Relaxed structures: Immm Sr2PdO3(001) on P63/mmc MoTe2(0001)

3 cells of Sr2PdO3(001) on 4 of MoTe2(0001), with [100] along [11-20]; the film is strained by +2.5% and +0.8% in the plane and −0.5% along its normal. The learned potential PET-MAD placed the film on the substrate, for up to three pairs of terminations. DFT then relaxed up to 6 Å on each side of the interface, with the rest of the substrate held and the rest of the film rigid, and the same atoms of each slab alone.

The strained slab of Immm Sr2PdO3(001) alone (36 O, 12 Pd and 24 Sr atoms), relaxed in r2SCAN+rVV10:
72
Lattice="3.5458 0 0 0 12.2831 0 0 0 38.4" pbc="T T F"
O 1.82 3.82 7.643
O 1.821 7.912 7.643
O 1.821 12.008 7.643
Sr 0.052 1.773 7.824
Sr 0.054 5.867 7.825
Sr 0.055 9.961 7.824
O 1.829 1.772 9.633
O 1.835 5.866 9.636
O 1.838 9.961 9.632
Pd 1.82 3.819 9.672
Pd 1.82 7.913 9.672
Pd 1.82 12.008 9.671
Sr 0.051 1.772 11.546
Sr 0.053 5.867 11.546
Sr 0.054 9.961 11.545
O 1.821 3.818 11.723
O 1.821 7.914 11.723
O 1.821 12.007 11.723
O 0.051 1.772 13.98
O 0.051 5.867 13.98
O 0.051 9.961 13.98
Sr 1.824 3.82 14.151
Sr 1.824 7.914 14.151
Sr 1.824 12.008 14.151
Pd 0.051 1.772 16.021
O 0.05 3.819 16.021
Pd 0.051 5.867 16.021
O 0.05 7.914 16.021
Pd 0.051 9.961 16.021
O 0.05 12.008 16.021
Sr 1.824 3.82 17.891
Sr 1.824 7.914 17.891
Sr 1.824 12.008 17.891
O 0.051 1.772 18.061
O 0.051 5.867 18.061
O 0.051 9.961 18.061
O 1.824 3.82 20.339
O 1.824 7.914 20.339
O 1.824 12.008 20.339
Sr 0.051 1.772 20.51
Sr 0.051 5.867 20.51
Sr 0.051 9.961 20.51
O 1.823 1.772 22.379
Pd 1.824 3.82 22.379
O 1.823 5.867 22.379
Pd 1.824 7.914 22.379
O 1.823 9.961 22.379
Pd 1.824 12.008 22.379
Sr 0.051 1.772 24.249
Sr 0.051 5.867 24.249
Sr 0.051 9.961 24.249
O 1.824 3.82 24.42
O 1.824 7.914 24.42
O 1.824 12.008 24.42
O 0.051 1.771 26.682
O 0.051 5.865 26.682
O 0.051 9.959 26.682
Sr 1.82 3.819 26.862
Sr 1.82 7.913 26.862
Sr 1.82 12.008 26.862
Pd 0.05 1.771 28.725
Pd 0.05 5.865 28.725
Pd 0.05 9.959 28.725
O 0.053 3.819 28.784
O 0.053 7.913 28.784
O 0.053 12.008 28.784
Sr 1.822 3.816 30.594
Sr 1.822 7.91 30.594
Sr 1.822 12.005 30.594
O 0.051 1.773 30.75
O 0.051 5.867 30.75
O 0.051 9.961 30.75
